Relaxed crystal structures

HoCrWO6 (Pna21), relaxed in r2SCAN+U:
{"group": "Pna2_1", "cell": {"a": 10.888, "b": 5.135, "c": 7.302}, "sites": [["Ho", "4a", 0.4554, 0.0458, 0.25], ["Cr", "4a", 0.3674, 0.5486, 0.502], ["W", "4a", 0.3538, 0.5576, 0.9942], ["O", "4a", 0.2867, 0.8867, 0.4331], ["O", "4a", 0.2923, 0.8786, 0.065], ["O", "4a", 0.5262, 0.7311, 0.4561], ["O", "4a", 0.5223, 0.7467, 0.0402], ["O", "4a", 0.6175, 0.3245, 0.2518], ["O", "4a", 0.3567, 0.4379, 0.2417]]}

AlCrWO6 (P42nm), relaxed in r2SCAN+U:
{"group": "P4_2nm", "cell": {"a": 4.534, "c": 8.761}, "sites": [["W", "2a", 0, 0, 0], ["Cr", "2a", 0, 0, 0.3335], ["Al", "2a", 0, 0, 0.6634], ["O", "4c", 0.3024, 0.3024, 0.0041], ["O", "4c", 0.3091, 0.3091, 0.3311], ["O", "4c", 0.2976, 0.2976, 0.6577]]}

CrTaSiO6 (P42nm), relaxed in r2SCAN+U:
{"group": "P4_2nm", "cell": {"a": 4.497, "c": 8.702}, "sites": [["Ta", "2a", 0, 0, 0], ["Cr", "2a", 0, 0, 0.3297], ["Si", "2a", 0, 0, 0.6622], ["O", "4c", 0.3136, 0.3136, 0.0097], ["O", "4c", 0.3132, 0.3132, 0.3155], ["O", "4c", 0.2847, 0.2847, 0.6586]]}

CrVTcO6 (P42nm), relaxed in r2SCAN+U:
{"group": "P4_2nm", "cell": {"a": 4.507, "c": 9.024}, "sites": [["Tc", "2a", 0, 0, 0], ["Cr", "2a", 0, 0, 0.3345], ["V", "2a", 0, 0, 0.6684], ["O", "4c", 0.3027, 0.3027, 0.0008], ["O", "4c", 0.3053, 0.3053, 0.3332], ["O", "4c", 0.299, 0.299, 0.6655]]}

MnCrGeO6 (P42nm), relaxed in r2SCAN+U:
{"group": "P4_2nm", "cell": {"a": 4.397, "c": 8.701}, "sites": [["Ge", "2a", 0, 0, 0], ["Cr", "2a", 0, 0, 0.3322], ["Mn", "2a", 0, 0, 0.6642], ["O", "4c", 0.3035, 0.3035, -0.0003], ["O", "4c", 0.3045, 0.3045, 0.3334], ["O", "4c", 0.3041, 0.3041, 0.6638]]}

MnCrTcO6 (P42nm), relaxed in r2SCAN+U:
{"group": "P4_2nm", "cell": {"a": 4.507, "c": 8.827}, "sites": [["Tc", "2a", 0, 0, 0], ["Cr", "2a", 0, 0, 0.3293], ["Mn", "2a", 0, 0, 0.6649], ["O", "4c", 0.3034, 0.3034, -0.0013], ["O", "4c", 0.3056, 0.3056, 0.3275], ["O", "4c", 0.2956, 0.2956, 0.6621]]}

MnCrGeO6 (Pmn21), relaxed in r2SCAN+U:
{"group": "Pmn2_1", "cell": {"a": 2.883, "b": 4.424, "c": 13.263}, "sites": [["Ge", "2a", 0, 0.7475, 0], ["Cr", "2a", 0, 0.7521, 0.332], ["Mn", "2a", 0, 0.7508, 0.6657], ["O", "2a", 0, 0.0532, 0.1007], ["O", "2a", 0, 0.4434, 0.8986], ["O", "2a", 0, 0.0614, 0.4355], ["O", "2a", 0, 0.4419, 0.2306], ["O", "2a", 0, 0.053, 0.7681], ["O", "2a", 0, 0.4449, 0.5651]]}

MnCrGeO6 (Pnc2), relaxed in r2SCAN+U:
{"group": "Pnc2", "cell": {"a": 4.852, "b": 4.294, "c": 15.917}, "sites": [["Cr", "2a", 0, 0, 0.0533], ["Ge", "2a", 0, 0, 0.3855], ["Mn", "2a", 0, 0, 0.7195], ["Mn", "2b", 0.5, 0, 0.9546], ["Cr", "2b", 0.5, 0, 0.2868], ["Ge", "2b", 0.5, 0, 0.6193], ["O", "4c", 0.1692, 0.2694, 0.1302], ["O", "4c", 0.1682, 0.2676, 0.4647], ["O", "4c", 0.1651, 0.263, 0.798], ["O", "4c", 0.3292, 0.73, 0.8747], ["O", "4c", 0.3318, 0.7312, 0.208], ["O", "4c", 0.3353, 0.7381, 0.5412]]}

MnCrGeO6 (Pm), relaxed in r2SCAN+U:
{"group": "Pm", "cell": {"a": 4.415, "b": 2.888, "c": 13.226, "beta": 90.08}, "sites": [["Cr", "1a", 0, 0, 0], ["Cr", "1b", 0.5013, 0.5, 0.167], ["Mn", "1a", -0.0011, 0, 0.334], ["Ge", "1b", 0.4988, 0.5, 0.5002], ["Mn", "1a", -0.0018, 0, 0.666], ["Ge", "1b", 0.4965, 0.5, 0.8319], ["O", "1a", 0.2991, 0, 0.1018], ["O", "1a", 0.6884, 0, 0.897], ["O", "1a", 0.3086, 0, 0.4347], ["O", "1a", 0.6968, 0, 0.2322], ["O", "1a", 0.3054, 0, 0.7665], ["O", "1a", 0.6893, 0, 0.5651], ["O", "1b", 0.192, 0.5, 0.2685], ["O", "1b", 0.7981, 0.5, 0.0649], ["O", "1b", 0.19, 0.5, 0.6003], ["O", "1b", 0.8056, 0.5, 0.3994], ["O", "1b", 0.1942, 0.5, 0.9332], ["O", "1b", 0.8055, 0.5, 0.7316]]}

MnCrGeO6 (Amm2), relaxed in r2SCAN+U:
{"group": "Amm2", "cell": {"a": 2.884, "b": 6.234, "c": 18.758}, "sites": [["Cr", "2a", 0, 0, 0], ["Mn", "2a", 0, 0, 0.3338], ["Ge", "2a", 0, 0, 0.667], ["Cr", "2b", 0.5, 0, 0.5], ["Mn", "2b", 0.5, 0, 0.8331], ["Ge", "2b", 0.5, 0, 0.1677], ["O", "2a", 0, 0, 0.1037], ["O", "2a", 0, 0, 0.8975], ["O", "2a", 0, 0, 0.4353], ["O", "2a", 0, 0, 0.2324], ["O", "2a", 0, 0, 0.7683], ["O", "2a", 0, 0, 0.5658], ["O", "4e", 0.5, 0.3037, 0.5002], ["O", "4e", 0.5, 0.305, 0.8342], ["O", "4e", 0.5, 0.3058, 0.1672]]}
